Relaxed structures from a DFT study of interstitial H in amorphous In-Zn oxide (In:Zn = 1:5)

They can include metastable forms and reference structures, such as a clean host or a free molecule. Learned potentials proposed many of the starting structures, and made any amorphous part.

A periodic cell (HIn12O78Zn60, charge +1), relaxed in HSE06:
151
Lattice="12.2446 0 0 0 12.2446 0 0 0 12.2446" pbc="T T T"
O 9.191 11.173 0.181
Zn 7.378 10.252 0.426
O 5.81 11.22 0.415
In 9.539 6.2 0.532
H 1.7 2.957 0.57
Zn 7.65 3.285 0.659
Zn 11.934 1.511 0.782
O 3.877 7.813 0.751
In 5.817 1.018 0.958
O 5.697 3.168 1.028
O 0.64 6.913 0.972
O 10.048 8.138 1.2
Zn 3.991 11.009 1.309
O 0.776 12.243 1.317
O 1.064 2.89 1.36
Zn 0.331 4.944 1.486
In 5.68 6.793 1.591
Zn 11.811 8.585 1.626
O 1.216 9.625 1.629
Zn 2.198 7.92 1.652
O 3.88 0.727 1.769
O 10.354 1.166 1.871
O 7.791 6.36 1.85
Zn 2.13 1.36 2.05
O 10.623 5.079 2.012
O 4.046 5.356 1.988
In 9.594 11.285 2.236
O 7.902 10.006 2.329
Zn 10.228 3.187 2.43
Zn 8.473 8.159 2.398
O 8.306 3.158 2.491
Zn 4.989 3.728 2.744
O 11.13 10.093 3.016
O 6.302 0.618 3.058
O 4.482 10.598 3.13
Zn 8.093 4.987 3.242
Zn 6.461 10.886 3.227
In 0.787 11.066 3.203
O 5.736 7.754 3.433
O 0.885 5.02 3.504
Zn 2.722 5.69 3.472
O 2.57 7.655 3.533
Zn 7.78 1.676 3.708
O 2.151 0.346 3.786
Zn 4.105 8.841 3.813
In 4.295 0.463 3.933
Zn 11.155 5.729 3.88
O 9.019 0.095 3.975
Zn 10.72 1.037 3.973
O 6.304 4.629 4.022
O 4.14 2.588 4.067
O 11.162 2.897 4.14
O 8.887 7.926 4.28
Zn 10.5 8.935 4.514
Zn 5.521 6.258 4.707
O 9.377 5.1 4.763
Zn 1.235 8.079 4.827
Zn 7.108 8.49 4.843
O 11.66 7.354 4.877
Zn 0.552 3.749 4.968
O 1.268 10.023 5.018
O 6.977 10.366 5.024
O 11.906 0.101 5.062
O 3.766 5.544 5.247
Zn 1.52 0.857 5.491
O 8.014 2.492 5.475
Zn 9.876 3.363 5.584
Zn 8.67 11.241 5.565
Zn 6.961 4.071 5.726
Zn 8.871 6.643 5.822
O 4.117 8.889 5.769
In 3.802 3.501 5.869
O 6.889 6.915 5.99
O 10.159 10.071 6.048
O 4.269 11.819 6.009
O 1.836 2.692 6.066
Zn 2.826 10.371 6.192
Zn 5.535 10.261 6.275
Zn 12.095 10.618 6.294
O 11.816 4.673 6.43
Zn 3.497 7.133 6.446
O 1.602 7.553 6.727
Zn 7.136 1.483 6.91
O 5.314 2.245 6.932
Zn 11.645 0.845 7.011
In 11.939 6.622 6.976
O 10.421 2.298 7.135
O 1.088 12.107 7.131
O 8.12 12.08 7.217
O 9.892 7.14 7.45
O 6.834 4.643 7.536
Zn 9.937 9.092 7.718
Zn 4.693 0.488 7.781
O 6.346 9.349 7.765
Zn 6.434 6.718 7.859
O 3.481 4.121 7.963
Zn 2.155 2.618 8.098
Zn 11.413 3.749 8.08
O 11.93 9.618 8.051
O 4.419 7.014 8.2
O 2.867 9.999 8.212
Zn 9.303 1.002 8.301
Zn 5.35 3.584 8.41
Zn 8.27 3.901 8.573
Zn 4.617 9.024 8.557
Zn 7.438 10.729 8.575
In 1.362 8.566 8.667
O 10.961 0.281 8.845
O 3.159 1.104 8.778
O 7.802 2.076 8.802
Zn 2.033 11.722 8.755
O 0.381 6.698 8.976
Zn 3.322 5.715 9.068
O 0.587 2.977 9.194
O 9.949 4.519 9.182
O 5.956 11.976 9.183
Zn 9.469 6.49 9.312
O 9.184 9.911 9.338
O 7.462 6.587 9.538
Zn 11.11 10.745 9.47
Zn 12.088 1.333 10.033
Zn 6.558 1.487 10.214
O 5.837 3.633 10.248
O 5.084 9.184 10.425
O 1.248 0.052 10.494
Zn 1.369 3.99 10.722
Zn 6.454 7.858 10.744
Zn 2.954 1.086 10.801
Zn 6.927 5.133 10.816
O 2.492 5.657 10.768
O 1.643 8.558 10.752
Zn 5.069 11.224 10.8
Zn 10.423 3.869 11.007
O 10.358 7.101 10.959
In 0.362 6.797 11.078
O 11.542 10.072 11.221
O 4.859 1.14 11.252
O 10.839 1.955 11.428
Zn 3.462 8.844 11.398
In 9.691 9.155 11.394
O 2.648 2.861 11.601
Zn 4.554 3.155 11.647
O 12.064 4.761 11.657
O 8.644 4.559 11.786
O 5.663 6.226 11.82
O 3.194 10.784 11.837
O 7.779 8.555 11.922
O 7.591 1.519 11.992
In 1.097 10.747 11.993
Zn 9.364 0.828 12.078
Zn 3.68 5.928 12.238

A periodic cell (HIn12O78Zn60, charge +1), relaxed in r2SCAN:
151
Lattice="12.2446 0 0 0 12.2446 0 0 0 12.2446" pbc="T T T"
O 9.207 11.15 0.106
Zn 7.437 10.194 0.449
O 5.866 11.146 0.37
In 9.454 6.222 0.509
Zn 7.713 3.202 0.627
O 3.931 7.887 0.756
In 5.962 0.958 0.903
Zn 11.881 1.558 0.894
O 5.714 3.117 0.986
O 0.63 7.109 0.964
O 0.774 0.031 1.194
O 10.049 8.111 1.172
Zn 4.055 10.975 1.274
O 1.199 2.853 1.375
Zn 11.799 8.725 1.532
In 5.719 6.812 1.599
O 1.304 9.689 1.6
O 4.005 0.705 1.68
Zn 0.121 5.396 1.694
Zn 2.252 7.982 1.661
Zn 2.237 1.259 1.839
O 7.785 6.364 1.927
O 10.4 1.231 2.047
O 4.13 5.345 1.956
H 1.214 3.459 2.179
O 10.471 5.216 2.177
In 9.627 11.431 2.163
O 7.976 10.031 2.349
Zn 8.518 8.193 2.386
O 8.254 3.157 2.503
Zn 10.183 3.241 2.478
Zn 4.977 3.658 2.73
O 11.102 10.069 2.899
O 6.36 0.586 3.036
O 4.548 10.553 3.092
In 0.782 11.092 3.14
O 1.145 4.735 3.229
Zn 7.942 4.935 3.298
Zn 6.51 10.86 3.264
Zn 2.838 5.647 3.444
O 2.595 7.609 3.526
O 5.738 7.696 3.488
O 2.268 0.313 3.647
Zn 7.798 1.661 3.745
Zn 4.128 8.822 3.81
In 4.353 0.468 3.904
Zn 10.441 6.142 3.938
O 9.015 0.086 4.004
Zn 10.687 1.103 4.082
O 4.124 2.581 4.126
O 6.202 4.563 4.082
O 11.045 2.982 4.207
O 9.025 7.762 4.257
Zn 10.547 8.996 4.461
Zn 7.189 8.398 4.732
O 12.007 12.204 4.664
Zn 0.409 3.927 4.84
Zn 5.472 6.201 4.796
O 11.684 7.351 4.816
Zn 1.24 8.141 4.765
O 9.121 5.051 4.947
O 1.288 10.058 5.021
O 7.041 10.259 5.041
Zn 1.42 0.864 5.233
O 3.688 5.5 5.315
O 7.977 2.411 5.541
Zn 8.695 11.222 5.547
Zn 9.794 3.335 5.692
Zn 6.732 3.863 5.795
O 4.131 8.844 5.768
O 1.569 2.684 5.906
In 3.563 3.422 5.966
O 6.807 6.991 6.031
O 10.215 10.075 6.017
O 4.376 11.768 5.979
Zn 8.694 6.545 6.092
Zn 2.875 10.378 6.096
Zn 12.043 10.872 6.24
Zn 5.588 10.139 6.286
O 11.772 4.706 6.45
Zn 3.456 7.112 6.474
O 1.569 7.657 6.676
O 5.302 2.336 6.949
In 11.984 6.656 6.932
Zn 7.133 1.393 7.005
O 0.939 0.046 7.053
O 10.575 2.255 7.152
O 8.21 12.011 7.228
Zn 0.242 1.829 7.252
O 6.808 4.724 7.525
O 9.945 7.153 7.486
Zn 4.714 0.481 7.721
Zn 10.008 9.132 7.699
O 6.324 9.219 7.835
Zn 6.307 6.939 7.913
Zn 9.49 0.974 8.145
O 3.363 4.169 8.072
O 11.942 9.758 8.101
O 2.865 10.086 8.128
Zn 11.332 3.907 8.161
O 4.199 7.048 8.306
Zn 5.283 3.775 8.398
Zn 8.198 3.927 8.583
In 1.387 8.658 8.634
Zn 4.523 9.058 8.575
Zn 7.492 10.652 8.55
Zn 1.951 11.787 8.605
O 7.909 2.067 8.737
O 3.238 0.99 8.821
O 0.736 6.579 8.945
O 0.486 2.772 9.003
Zn 2.46 2.765 9.079
Zn 2.799 5.819 9.076
O 6.052 11.96 9.07
O 9.887 4.566 9.244
Zn 9.395 6.54 9.323
O 9.162 9.79 9.325
O 7.417 6.623 9.53
Zn 11.106 10.777 9.547
O 10.408 0.289 9.678
Zn 12.027 1.342 10.148
Zn 6.642 1.518 10.123
O 5.897 3.599 10.202
O 5.105 9.235 10.42
O 1.154 12.214 10.375
O 1.712 8.594 10.723
Zn 5.269 11.228 10.72
Zn 6.907 5.13 10.796
Zn 6.427 7.873 10.754
Zn 3.07 0.678 10.873
O 10.406 7.068 10.909
O 2.375 5.579 11.005
O 2.744 2.695 11.091
Zn 10.414 3.914 11.064
In 0.421 6.785 11.077
O 4.993 1.073 11.196
O 11.575 9.908 11.248
Zn 9.423 0.653 11.431
Zn 3.496 8.919 11.405
In 9.678 9.107 11.375
O 10.891 2.104 11.571
Zn 4.601 3.047 11.582
Zn 1.419 3.872 11.726
O 8.605 4.573 11.79
O 5.677 6.244 11.806
O 3.212 10.937 11.772
O 7.714 1.482 11.89
O 11.999 4.829 11.886
In 1.092 10.735 11.938
O 7.776 8.447 11.981
Zn 3.742 5.962 12.232

A periodic cell (HIn12O78Zn60, charge +1), relaxed in HSE06:
151
Lattice="12.2446 0 0 0 12.2446 0 0 0 12.2446" pbc="T T T"
O 9.229 11.16 0.122
O 5.87 11.157 0.371
In 9.453 6.22 0.514
Zn 7.459 10.232 0.452
Zn 7.706 3.198 0.623
O 3.917 7.894 0.764
In 5.949 0.96 0.902
Zn 11.884 1.559 0.899
O 0.622 7.119 0.949
O 5.709 3.107 0.984
O 0.775 0.035 1.206
O 10.04 8.102 1.158
Zn 4.065 10.989 1.275
O 1.204 2.857 1.38
Zn 11.789 8.749 1.485
In 5.706 6.799 1.611
O 1.301 9.704 1.599
O 4.003 0.713 1.684
Zn 0.117 5.411 1.692
Zn 2.233 7.992 1.668
Zn 2.232 1.258 1.861
O 7.774 6.371 1.913
O 10.4 1.231 2.043
O 4.131 5.347 1.962
H 1.216 3.468 2.173
O 10.468 5.224 2.173
In 9.637 11.428 2.169
Zn 8.515 8.201 2.365
O 7.981 10.042 2.35
O 8.255 3.16 2.498
Zn 10.178 3.248 2.493
Zn 4.978 3.655 2.734
O 11.104 10.069 2.888
O 6.352 0.588 3.032
O 4.553 10.554 3.096
In 0.785 11.085 3.143
O 1.143 4.736 3.221
Zn 7.94 4.939 3.288
Zn 6.515 10.864 3.267
Zn 2.835 5.65 3.452
O 2.586 7.611 3.527
O 5.739 7.689 3.482
O 2.281 0.291 3.65
Zn 7.803 1.653 3.732
Zn 4.131 8.817 3.806
In 4.356 0.465 3.9
Zn 10.427 6.155 3.934
O 9.022 0.082 3.996
Zn 10.699 1.095 4.065
O 4.134 2.57 4.139
O 6.206 4.568 4.081
O 11.047 2.975 4.209
O 9.024 7.766 4.237
Zn 10.548 8.995 4.457
O 12.022 12.204 4.646
Zn 7.192 8.388 4.726
Zn 0.413 3.92 4.836
Zn 5.479 6.2 4.8
O 11.679 7.348 4.824
Zn 1.235 8.138 4.774
O 9.12 5.054 4.945
O 1.286 10.055 5.018
O 7.044 10.248 5.04
Zn 1.435 0.85 5.233
O 3.696 5.491 5.32
O 7.981 2.402 5.53
Zn 8.697 11.216 5.544
Zn 9.794 3.328 5.683
Zn 6.761 3.866 5.784
O 4.128 8.835 5.763
O 1.586 2.678 5.891
In 3.57 3.417 5.966
O 6.815 6.992 6.036
O 10.226 10.073 6.015
O 4.371 11.765 5.976
Zn 8.699 6.543 6.095
Zn 2.876 10.363 6.1
Zn 12.047 10.876 6.232
Zn 5.583 10.135 6.272
O 11.79 4.705 6.457
Zn 3.443 7.109 6.478
O 1.555 7.648 6.684
In 11.982 6.646 6.928
O 0.931 0.052 7.045
Zn 7.142 1.4 7.005
O 5.295 2.324 6.953
Zn 0.246 1.841 7.236
O 10.574 2.259 7.155
O 8.214 12.009 7.222
O 6.831 4.71 7.515
O 9.958 7.153 7.487
Zn 4.699 0.48 7.725
Zn 10.039 9.133 7.705
O 6.306 9.225 7.837
Zn 6.309 6.989 7.916
Zn 9.493 0.967 8.149
O 3.369 4.156 8.069
O 11.951 9.77 8.128
O 2.844 10.072 8.127
Zn 11.329 3.904 8.161
O 4.19 7.048 8.306
Zn 5.299 3.78 8.384
Zn 7.494 10.652 8.541
Zn 8.202 3.909 8.586
In 1.374 8.647 8.634
Zn 4.505 9.055 8.581
Zn 1.927 11.776 8.601
O 7.912 2.055 8.738
O 3.22 0.969 8.826
O 0.723 6.579 8.943
O 0.487 2.763 8.991
Zn 2.461 2.754 9.077
Zn 2.799 5.81 9.076
O 6.055 11.96 9.071
O 9.885 4.562 9.246
Zn 9.391 6.534 9.327
O 9.175 9.784 9.33
O 7.408 6.633 9.532
Zn 11.111 10.771 9.589
O 10.404 0.285 9.685
Zn 12.018 1.344 10.138
Zn 6.649 1.507 10.127
O 5.907 3.608 10.195
O 5.086 9.237 10.422
O 1.131 12.199 10.375
O 1.708 8.569 10.705
Zn 5.272 11.224 10.722
Zn 6.895 5.149 10.805
Zn 6.423 7.886 10.77
Zn 3.062 0.676 10.867
O 10.402 7.064 10.915
O 2.38 5.574 11.006
O 2.746 2.691 11.086
Zn 10.418 3.923 11.071
In 0.425 6.777 11.072
O 4.991 1.062 11.195
O 11.574 9.899 11.301
Zn 9.429 0.662 11.445
Zn 3.477 8.932 11.412
In 9.677 9.096 11.37
O 10.902 2.11 11.573
Zn 4.614 3.029 11.562
Zn 1.432 3.874 11.734
O 8.604 4.582 11.798
O 5.673 6.263 11.822
O 3.194 10.941 11.78
O 7.706 1.474 11.898
O 12.009 4.835 11.884
O 7.777 8.489 11.969
In 1.086 10.758 11.954
Zn 3.735 5.997 12.234

A periodic cell (HIn12O78Zn60, charge +1), relaxed in r2SCAN:
151
Lattice="12.2446 0 0 0 12.2446 0 0 0 12.2446" pbc="T T T"
H 2.104 2.855 0.223
O 9.162 11.153 0.159
Zn 7.353 10.222 0.424
O 5.802 11.22 0.405
In 9.612 6.166 0.512
Zn 7.67 3.295 0.665
O 3.904 7.822 0.733
Zn 11.955 1.575 0.788
In 5.827 1.025 0.963
O 5.709 3.192 1.032
O 0.654 6.856 0.995
O 10.067 8.12 1.181
O 0.771 0 1.3
O 1.052 2.9 1.329
Zn 3.961 11.043 1.296
Zn 0.396 4.819 1.481
In 5.721 6.8 1.587
Zn 2.217 7.88 1.627
Zn 11.831 8.544 1.646
O 1.23 9.595 1.608
O 3.855 0.767 1.747
O 10.346 1.146 1.845
O 7.835 6.335 1.847
O 10.668 5.049 2.009
O 4.064 5.365 1.981
Zn 2.103 1.458 2.074
In 9.595 11.274 2.223
O 7.9 9.979 2.326
Zn 10.253 3.166 2.404
Zn 8.492 8.134 2.397
O 8.32 3.151 2.496
Zn 4.998 3.748 2.749
O 11.134 10.064 3.003
O 6.307 0.616 3.056
O 4.478 10.615 3.105
Zn 6.46 10.877 3.219
In 0.789 11.082 3.168
Zn 8.12 4.981 3.256
O 5.759 7.77 3.438
O 0.908 5.011 3.533
Zn 2.732 5.683 3.456
O 2.6 7.655 3.513
Zn 7.781 1.677 3.715
O 2.148 0.376 3.775
Zn 4.118 8.855 3.786
In 4.29 0.484 3.925
Zn 11.189 5.721 3.855
O 9.013 0.093 3.975
Zn 10.717 1.031 3.952
O 6.318 4.641 4.017
O 4.139 2.616 4.064
O 11.153 2.886 4.143
O 8.888 7.916 4.291
Zn 10.503 8.928 4.507
Zn 5.539 6.273 4.712
O 9.413 5.1 4.761
O 11.673 7.353 4.849
Zn 1.235 8.092 4.762
Zn 7.12 8.508 4.862
O 11.894 0.075 5.041
Zn 0.545 3.725 4.964
O 1.279 10.034 4.989
O 6.978 10.385 5.025
O 3.774 5.567 5.237
Zn 1.505 0.841 5.485
O 7.979 2.497 5.486
Zn 9.845 3.353 5.574
Zn 8.674 11.254 5.567
Zn 6.874 4.044 5.745
O 4.134 8.917 5.747
Zn 8.878 6.622 5.832
In 3.763 3.523 5.875
O 6.897 6.932 6.01
O 10.153 10.065 6.049
O 4.276 11.839 6.01
O 1.811 2.665 6.078
Zn 2.829 10.391 6.16
Zn 5.54 10.279 6.288
Zn 12.095 10.583 6.278
O 11.848 4.663 6.442
Zn 3.513 7.162 6.411
O 1.619 7.625 6.667
Zn 7.1 1.484 6.929
Zn 11.624 0.816 6.97
O 5.287 2.291 6.961
In 12.005 6.621 6.963
O 10.414 2.28 7.109
O 1.076 12.07 7.118
O 8.107 12.087 7.217
O 6.752 4.665 7.542
O 9.947 7.113 7.452
Zn 9.909 9.067 7.703
Zn 4.688 0.508 7.778
O 6.349 9.339 7.767
Zn 6.356 6.72 7.865
O 3.376 4.166 7.971
O 11.926 9.542 8.037
Zn 2.124 2.606 8.102
Zn 11.389 3.73 8.063
O 4.311 7.023 8.221
O 2.902 10.042 8.193
Zn 9.299 1.012 8.306
Zn 5.231 3.673 8.439
Zn 8.209 3.936 8.556
In 1.426 8.595 8.649
Zn 4.615 9.012 8.551
Zn 7.443 10.729 8.572
Zn 2.031 11.737 8.74
O 10.958 0.258 8.811
O 3.159 1.118 8.796
O 7.804 2.092 8.794
O 0.753 6.545 8.933
Zn 2.904 5.821 8.953
O 9.916 4.513 9.146
O 0.555 2.956 9.201
O 5.959 11.989 9.176
Zn 9.444 6.485 9.298
O 9.17 9.898 9.314
Zn 11.106 10.722 9.428
O 7.45 6.588 9.517
Zn 12.064 1.303 10.034
Zn 6.558 1.513 10.199
O 5.835 3.633 10.241
O 5.094 9.19 10.422
O 1.244 0.05 10.48
Zn 1.294 3.982 10.711
Zn 6.447 7.847 10.732
Zn 2.994 0.944 10.829
Zn 6.942 5.124 10.804
O 2.459 5.601 10.843
O 1.65 8.581 10.757
Zn 5.112 11.21 10.78
O 10.414 7.109 10.893
Zn 10.385 3.827 10.961
In 0.416 6.774 11.086
O 11.535 10.076 11.178
O 4.863 1.18 11.251
O 10.816 1.938 11.406
Zn 3.473 8.867 11.402
In 9.691 9.148 11.385
O 2.642 2.822 11.587
O 11.995 4.756 11.619
Zn 4.587 3.177 11.656
O 8.645 4.555 11.763
O 5.685 6.215 11.811
O 3.201 10.836 11.799
O 7.772 8.526 11.923
O 7.592 1.531 11.982
In 1.079 10.741 11.99
Zn 9.362 0.811 12.072
Zn 3.716 5.92 12.219

A periodic cell (HIn12O78Zn60, charge +1), relaxed in HSE06:
151
Lattice="12.2446 0 0 0 12.2446 0 0 0 12.2446" pbc="T T T"
H 2.11 2.852 0.222
O 9.189 11.163 0.175
Zn 7.379 10.25 0.424
O 5.808 11.225 0.402
In 9.605 6.171 0.517
Zn 7.662 3.289 0.669
O 3.893 7.826 0.74
Zn 11.96 1.575 0.792
In 5.82 1.021 0.964
O 5.703 3.177 1.037
O 0.654 6.862 0.977
O 10.062 8.118 1.172
O 1.058 2.899 1.325
Zn 3.971 11.051 1.291
O 0.769 12.239 1.309
Zn 0.391 4.821 1.481
In 5.704 6.785 1.597
Zn 2.205 7.888 1.632
Zn 11.828 8.545 1.62
O 1.222 9.603 1.603
O 3.857 0.768 1.752
O 7.822 6.346 1.837
O 10.355 1.152 1.855
O 10.662 5.059 2.004
O 4.063 5.366 1.987
Zn 2.1 1.448 2.074
In 9.601 11.271 2.228
O 7.905 9.991 2.324
Zn 10.249 3.177 2.421
Zn 8.49 8.143 2.386
O 8.321 3.155 2.496
Zn 4.993 3.743 2.754
O 11.138 10.076 3
O 6.298 0.619 3.053
O 4.479 10.616 3.105
Zn 8.117 4.989 3.247
Zn 6.462 10.883 3.22
In 0.795 11.071 3.163
O 5.752 7.76 3.43
O 0.906 5.009 3.535
Zn 2.731 5.689 3.47
O 2.589 7.657 3.514
Zn 7.783 1.671 3.706
O 2.147 0.359 3.77
Zn 4.118 8.852 3.783
In 4.285 0.479 3.916
Zn 10.726 1.027 3.945
Zn 11.189 5.72 3.86
O 9.018 0.088 3.964
O 6.32 4.643 4.015
O 4.146 2.604 4.077
O 11.151 2.887 4.148
O 8.891 7.92 4.278
Zn 10.505 8.929 4.503
Zn 5.542 6.267 4.712
O 9.405 5.101 4.763
Zn 1.233 8.099 4.774
Zn 7.121 8.494 4.848
O 11.671 7.353 4.856
Zn 0.543 3.729 4.972
O 1.274 10.041 4.984
O 6.979 10.37 5.018
O 11.891 0.094 5.059
O 3.782 5.553 5.245
Zn 1.511 0.833 5.48
O 7.982 2.489 5.48
Zn 9.845 3.348 5.569
Zn 8.673 11.246 5.56
Zn 6.9 4.046 5.732
O 4.128 8.91 5.741
Zn 8.89 6.635 5.826
In 3.765 3.511 5.877
O 6.903 6.925 6.009
O 10.161 10.064 6.044
O 4.269 11.839 6.002
O 1.821 2.661 6.069
Zn 2.83 10.38 6.166
Zn 5.535 10.279 6.269
Zn 12.099 10.596 6.279
Zn 3.504 7.159 6.413
O 11.857 4.673 6.451
O 1.609 7.618 6.675
Zn 7.103 1.492 6.93
Zn 11.626 0.831 6.977
O 5.282 2.282 6.962
In 12.005 6.62 6.963
O 10.413 2.294 7.118
O 1.076 12.08 7.119
O 8.104 12.087 7.206
O 6.767 4.653 7.534
O 9.959 7.117 7.454
Zn 9.934 9.071 7.702
Zn 4.676 0.506 7.78
O 6.33 9.358 7.761
Zn 6.36 6.701 7.862
O 3.386 4.155 7.964
O 11.937 9.559 8.044
Zn 2.127 2.602 8.097
Zn 11.389 3.74 8.07
O 4.315 7.014 8.214
O 2.885 10.026 8.195
Zn 9.299 1.006 8.286
Zn 5.246 3.665 8.431
Zn 8.214 3.915 8.559
Zn 4.611 9.004 8.55
Zn 7.439 10.729 8.559
In 1.412 8.589 8.651
Zn 2.018 11.73 8.74
O 10.956 0.262 8.812
O 3.149 1.106 8.799
O 7.804 2.08 8.797
O 0.73 6.556 8.93
Zn 2.927 5.808 8.955
O 0.561 2.956 9.198
O 9.91 4.513 9.154
O 5.96 11.991 9.18
Zn 9.442 6.481 9.303
O 9.182 9.898 9.313
Zn 11.105 10.727 9.438
O 7.443 6.586 9.52
Zn 12.057 1.307 10.03
Zn 6.566 1.498 10.209
O 5.84 3.638 10.239
O 5.08 9.185 10.42
O 1.235 0.047 10.485
Zn 1.295 3.98 10.716
Zn 6.451 7.857 10.742
O 1.646 8.556 10.742
Zn 2.986 0.951 10.823
Zn 6.93 5.137 10.818
O 2.465 5.595 10.832
Zn 5.116 11.198 10.781
O 10.411 7.106 10.904
Zn 10.384 3.836 10.971
In 0.414 6.769 11.077
O 11.539 10.074 11.192
O 4.86 1.169 11.256
O 10.82 1.944 11.414
Zn 3.459 8.874 11.405
In 9.7 9.147 11.378
O 2.644 2.822 11.592
Zn 4.599 3.154 11.649
O 12.001 4.764 11.614
O 8.642 4.564 11.778
O 5.68 6.231 11.827
O 3.183 10.832 11.806
O 7.785 8.563 11.899
O 7.589 1.524 11.997
In 1.072 10.757 11.998
Zn 9.366 0.823 12.095
Zn 3.706 5.951 12.214

A periodic cell (HIn12O78Zn60, charge +1), relaxed in r2SCAN:
151
Lattice="12.2446 0 0 0 12.2446 0 0 0 12.2446" pbc="T T T"
O 9.163 11.131 0.182
O 5.826 11.206 0.43
In 9.557 6.219 0.497
Zn 7.358 10.186 0.461
Zn 7.7 3.281 0.686
O 3.913 7.818 0.736
Zn 11.905 1.59 0.873
In 5.86 1.013 0.962
O 5.742 3.172 1.038
O 0.651 6.878 0.978
O 0.87 0.095 1.206
O 10.087 8.143 1.206
Zn 0.244 4.934 1.293
Zn 3.968 11.062 1.292
Zn 2.242 1.759 1.385
O 0.744 3.053 1.611
In 5.743 6.821 1.585
Zn 2.222 7.892 1.614
Zn 11.846 8.611 1.626
O 1.258 9.629 1.582
O 3.853 0.806 1.724
O 10.339 1.108 1.922
O 7.839 6.333 1.884
O 4.154 5.36 1.96
O 10.643 5.17 2.089
In 9.595 11.28 2.255
Zn 8.498 8.147 2.395
O 7.9 9.98 2.374
O 8.384 3.152 2.511
Zn 10.329 3.229 2.49
Zn 5.026 3.717 2.752
H 1.314 3.884 3.008
O 11.191 10.121 3
O 6.291 0.636 3.066
O 4.474 10.626 3.096
In 0.87 11.162 3.103
Zn 8.043 4.94 3.283
Zn 6.451 10.911 3.262
Zn 2.959 5.705 3.484
O 2.617 7.629 3.493
O 5.788 7.766 3.454
Zn 7.792 1.67 3.719
O 1.354 4.624 3.667
O 2.147 0.366 3.837
Zn 4.141 8.858 3.782
In 4.222 0.535 3.883
Zn 10.707 6.01 3.858
O 8.999 0.086 4.006
Zn 10.709 1.044 3.99
O 4.154 2.651 4.102
O 6.288 4.611 4.066
O 11.113 2.917 4.245
O 9.01 7.812 4.266
Zn 10.559 8.963 4.491
Zn 5.602 6.279 4.767
O 11.719 7.33 4.811
Zn 1.277 8.123 4.752
Zn 7.215 8.5 4.798
O 9.271 5.077 4.863
O 1.27 10.052 4.956
O 7.013 10.356 5.041
O 11.843 0.126 5.141
Zn 0.442 3.713 5.157
O 3.837 5.606 5.311
Zn 1.494 0.851 5.508
O 7.967 2.449 5.511
Zn 8.693 11.258 5.595
Zn 9.786 3.339 5.66
O 4.122 8.931 5.734
Zn 6.737 3.899 5.793
In 3.693 3.544 5.894
Zn 8.81 6.6 5.967
O 6.9 7.017 6.044
O 10.161 10.039 6.044
O 4.325 11.836 6.004
Zn 2.835 10.443 6.121
O 1.781 2.65 6.191
Zn 5.556 10.241 6.288
Zn 12.106 10.605 6.266
Zn 3.529 7.197 6.46
O 11.809 4.704 6.553
O 1.619 7.65 6.651
O 5.325 2.349 6.94
Zn 11.636 0.836 7.028
Zn 7.109 1.433 6.968
In 12.014 6.668 6.972
O 1.09 12.042 7.134
O 10.432 2.32 7.198
O 8.157 12.072 7.257
O 6.744 4.708 7.543
O 9.959 7.13 7.482
Zn 4.711 0.516 7.741
Zn 9.917 9.087 7.719
O 6.358 9.315 7.79
Zn 6.333 6.769 7.897
O 3.376 4.181 7.994
O 11.935 9.531 8.035
Zn 2.124 2.632 8.195
Zn 11.429 3.745 8.18
O 2.938 10.051 8.178
O 4.287 7.044 8.28
Zn 9.318 1.031 8.353
Zn 5.231 3.702 8.454
Zn 8.204 3.962 8.532
In 1.462 8.622 8.64
Zn 4.625 9.041 8.589
Zn 7.449 10.717 8.583
Zn 2.08 11.744 8.724
O 3.206 1.131 8.781
O 7.811 2.114 8.8
O 10.97 0.266 8.859
O 0.803 6.567 8.923
Zn 2.865 5.803 8.995
O 5.981 11.992 9.144
O 9.894 4.53 9.177
O 0.586 2.976 9.327
Zn 9.447 6.495 9.326
O 9.184 9.899 9.337
Zn 11.147 10.72 9.431
O 7.458 6.593 9.533
Zn 12.086 1.301 10.086
Zn 6.577 1.527 10.197
O 5.818 3.629 10.264
O 1.272 0.035 10.437
O 5.142 9.217 10.45
Zn 6.474 7.856 10.745
O 1.688 8.574 10.749
Zn 3.028 0.967 10.79
Zn 6.934 5.113 10.806
Zn 5.143 11.244 10.785
O 2.446 5.531 10.898
O 10.428 7.131 10.906
Zn 1.362 3.82 11.015
Zn 10.353 3.807 10.969
In 0.447 6.766 11.046
O 4.924 1.127 11.239
O 11.56 10.08 11.192
O 10.814 1.937 11.45
Zn 3.508 8.879 11.408
In 9.707 9.171 11.391
O 11.965 4.769 11.577
Zn 4.56 3.138 11.669
O 2.679 2.654 11.78
O 8.644 4.569 11.79
O 5.707 6.236 11.81
O 3.233 10.84 11.79
O 7.626 1.532 11.986
O 7.808 8.484 11.973
In 1.115 10.771 11.957
Zn 9.374 0.777 12.07
Zn 3.75 5.914 12.207
